Relaxed surfaces of Ti7Al13 (P4/mmm)

Miller indices refer to the conventional cell with roughly a = 3.9 Å, c = 20.2 Å. A slab's termination, or an adsorbate's site, needn't be the most stable one. Unless it was free, the lattice is the bulk crystal's, which may come from another functional.

A (115) slab (65 Al and 35 Ti atoms, net moment 14.7 μB), relaxed in r2SCAN:
100
Lattice="5.58 0 0 2.79 24.576 0 0 0 24.1672" pbc="T T F"
Al 5.58 0.322 7.342
Al 1.401 2.75 7.317
Al 4.179 2.75 7.317
Al 2.79 5.155 7.302
Al 1.39 7.575 7.29
Al 4.19 7.575 7.29
Al 5.58 9.967 7.256
Al 4.184 12.39 7.266
Al 6.976 12.39 7.266
Al 2.79 14.954 7.389
Al 5.58 20.06 7.427
Al 4.188 22.494 7.387
Al 6.972 22.494 7.387
Ti 5.58 14.796 7.48
Ti 5.58 5.153 7.625
Ti 2.79 9.988 7.611
Ti 4.19 17.477 7.584
Ti 6.97 17.477 7.584
Ti 2.79 0.346 7.668
Ti 2.79 20.07 7.713
Al 5.58 3.553 9.749
Al 1.411 6.005 9.728
Al 4.169 6.005 9.728
Al 2.79 8.385 9.712
Al 1.371 10.849 9.706
Al 4.209 10.849 9.706
Ti 2.79 13.196 9.69
Al 1.379 1.174 9.773
Al 4.201 1.174 9.773
Ti 2.79 3.583 9.831
Ti 5.58 8.416 9.809
Al 5.58 13.354 9.778
Ti 4.184 15.813 9.757
Ti 6.976 15.813 9.757
Al 2.79 18.326 9.829
Al 4.193 20.923 9.829
Al 6.967 20.923 9.829
Al 5.58 23.307 9.801
Ti 5.58 18.552 9.876
Ti 2.79 23.324 9.884
Ti 5.58 11.629 11.936
Ti 2.79 6.837 12.033
Al 5.58 6.826 12.035
Al 1.395 9.267 12.037
Al 4.185 9.267 12.037
Al 2.79 1.994 12.084
Ti 5.58 1.994 12.084
Al 1.395 4.409 12.057
Al 4.185 4.409 12.057
Al 2.79 11.799 12.097
Ti 4.185 14.282 12.084
Ti 6.975 14.282 12.084
Al 5.58 16.765 12.07
Al 4.185 19.297 12.13
Al 6.975 19.297 12.13
Al 2.79 21.738 12.132
Ti 5.58 21.727 12.134
Al 4.185 24.155 12.11
Al 6.975 24.155 12.11
Ti 2.79 16.935 12.231
Ti 2.79 0.405 14.336
Ti 5.58 5.24 14.283
Al 1.403 7.641 14.338
Al 4.177 7.641 14.338
Ti 2.79 10.012 14.292
Al 5.58 10.238 14.339
Al 5.58 0.434 14.418
Al 1.379 2.814 14.394
Al 4.201 2.814 14.394
Al 2.79 5.257 14.366
Ti 4.186 12.751 14.41
Ti 6.974 12.751 14.41
Al 2.79 15.21 14.389
Ti 2.79 20.148 14.358
Al 4.201 22.559 14.439
Al 6.959 22.559 14.439
Ti 5.58 15.368 14.477
Al 4.161 17.715 14.461
Al 6.999 17.715 14.461
Al 5.58 20.179 14.455
Ti 2.79 3.641 16.5
Ti 5.58 8.494 16.454
Ti 2.79 23.411 16.542
Ti 1.4 11.087 16.583
Ti 4.18 11.087 16.583
Ti 5.58 18.576 16.556
Al 2.79 8.504 16.741
Ti 2.79 13.768 16.688
Al 5.58 3.666 16.826
Al 1.398 6.07 16.781
Al 4.182 6.07 16.781
Al 5.58 13.61 16.778
Al 1.401 1.238 16.85
Al 4.179 1.238 16.85
Al 4.186 16.174 16.901
Al 6.974 16.174 16.901
Al 2.79 18.597 16.912
Al 4.18 20.989 16.878
Al 6.98 20.989 16.878
Al 5.58 23.409 16.865

A (001) slab (13 Al and 7 Ti atoms, net moment 1.3 μB), relaxed in r2SCAN with the first 8 atoms held:
20
Lattice="3.9457 0 0 0 3.9457 0 0 0 32.952" pbc="T T F"
Al 1.973 0 13.317
Al 0 1.973 13.317
Ti 0 0 15.197
Al 1.973 1.973 15.433
Ti 1.973 0 17.467
Ti 0 1.973 17.467
Al 1.973 1.973 19.501
Ti 0 0 19.736
Al 1.973 1.973 7.216
Ti 0 0 7.471
Al 1.973 0 9.301
Al 0 1.973 9.301
Ti 0 0 11.315
Al 1.973 1.973 11.303
Al 1.973 0 21.633
Al 0 1.973 21.633
Ti 0 0 23.614
Al 1.973 1.973 23.679
Al 1.973 0 25.659
Al 0 1.973 25.659

A (113) slab (52 Al and 28 Ti atoms, net moment 8.8 μB), relaxed in r2SCAN:
80
Lattice="5.58 0 0 2.79 21.896 0 0 0 25.6066" pbc="T T F"
Al 4.174 14.228 7.489
Al 6.986 14.228 7.489
Al 5.58 11.889 7.788
Ti 2.79 11.925 8.15
Al 1.388 9.564 8.323
Al 4.192 9.564 8.323
Al 2.79 20.517 8.349
Ti 5.58 20.464 8.475
Al 2.79 7.23 8.816
Ti 4.203 18.127 9.001
Ti 6.957 18.127 9.001
Ti 5.58 7.3 9.131
Al 1.403 4.898 9.267
Al 4.177 4.898 9.267
Al 5.58 15.658 9.376
Ti 2.79 15.488 9.543
Al 5.58 2.559 9.736
Ti 2.79 2.608 10.033
Al 4.208 13.203 10.034
Al 6.952 13.203 10.034
Al 1.402 0.191 10.246
Al 4.178 0.191 10.246
Al 2.79 10.83 10.554
Ti 5.58 10.877 10.647
Al 1.413 8.525 11.042
Al 4.167 8.525 11.042
Al 5.58 19.464 10.969
Ti 2.79 19.718 10.969
Al 5.58 6.142 11.509
Ti 4.191 17.017 11.482
Ti 6.969 17.017 11.482
Ti 2.79 6.186 11.596
Al 1.38 3.818 11.957
Al 4.2 3.818 11.957
Ti 5.58 14.45 12.004
Al 2.79 14.639 12.132
Al 2.79 1.432 12.445
Ti 5.58 1.431 12.468
Al 4.194 12.16 12.663
Al 6.966 12.16 12.663
Al 4.194 20.967 12.944
Al 6.966 20.967 12.944
Ti 2.79 9.8 13.139
Al 5.58 9.799 13.162
Al 2.79 18.487 13.475
Al 1.41 7.413 13.65
Al 4.17 7.413 13.65
Ti 5.58 18.677 13.603
Ti 5.58 5.045 14.01
Al 2.79 5.089 14.097
Ti 4.191 16.11 14.125
Ti 6.969 16.11 14.125
Al 1.377 2.705 14.565
Al 4.203 2.705 14.565
Ti 2.79 13.409 14.638
Al 5.58 13.663 14.637
Ti 2.79 0.354 14.96
Al 5.58 0.401 15.053
Al 4.192 11.04 15.361
Al 6.969 11.04 15.361
Ti 5.58 8.623 15.573
Al 4.208 19.924 15.572
Al 6.952 19.924 15.572
Al 2.79 8.671 15.87
Ti 2.79 17.638 16.064
Al 5.58 17.469 16.23
Al 1.387 6.333 16.339
Al 4.193 6.333 16.339
Ti 2.79 3.931 16.476
Ti 4.203 14.999 16.606
Ti 6.957 14.999 16.606
Al 5.58 4.001 16.79
Ti 5.58 12.663 17.132
Al 1.402 1.666 17.284
Al 4.178 1.666 17.284
Al 2.79 12.61 17.257
Ti 2.79 21.202 17.457
Al 5.58 21.238 17.819
Al 4.174 18.899 18.117
Al 6.986 18.899 18.117

A (100) slab (39 Al and 21 Ti atoms, net moment 1.3 μB), relaxed in r2SCAN with the first 20 atoms held:
60
Lattice="3.9457 0 0 0 20.233 0 0 0 24.5642" pbc="T T F"
Ti 1.973 0 11.296
Ti 0 2.269 11.296
Al 1.973 4.149 11.296
Ti 0 6.143 11.296
Al 1.973 8.135 11.296
Ti 0 10.117 11.296
Al 1.973 12.098 11.296
Ti 0 14.09 11.296
Al 1.973 16.084 11.296
Ti 0 17.964 11.296
Ti 0 0 13.269
Al 1.973 2.034 13.269
Al 0 4.149 13.269
Al 1.973 6.168 13.269
Al 0 8.135 13.269
Al 1.973 10.117 13.269
Al 0 12.098 13.269
Al 1.973 14.065 13.269
Al 0 16.084 13.269
Al 1.973 18.199 13.269
Al 1.973 8.125 7.234
Al 1.973 12.108 7.234
Al 1.973 4.153 7.272
Al 1.973 16.08 7.272
Ti 1.973 0 7.433
Ti 0 2.152 7.398
Ti 0 18.081 7.398
Ti 0 6.136 7.467
Ti 0 10.117 7.462
Ti 0 14.097 7.467
Al 1.973 2.032 9.316
Al 0 4.144 9.296
Al 1.973 6.149 9.301
Al 0 8.131 9.293
Al 1.973 10.117 9.293
Al 0 12.102 9.293
Al 1.973 14.084 9.301
Al 0 16.089 9.296
Al 1.973 18.201 9.316
Ti 0 0 9.364
Ti 0 2.287 15.227
Ti 0 6.156 15.23
Ti 0 10.117 15.229
Ti 0 14.077 15.23
Ti 0 17.946 15.227
Ti 1.973 0 15.303
Al 1.973 4.196 15.266
Al 1.973 8.134 15.289
Al 1.973 12.099 15.289
Al 1.973 16.037 15.266
Ti 0 0 17.101
Al 1.973 2.146 17.103
Al 1.973 18.087 17.103
Al 0 4.161 17.267
Al 1.973 6.141 17.283
Al 0 8.132 17.265
Al 1.973 10.117 17.271
Al 0 12.101 17.265
Al 1.973 14.092 17.283
Al 0 16.072 17.267
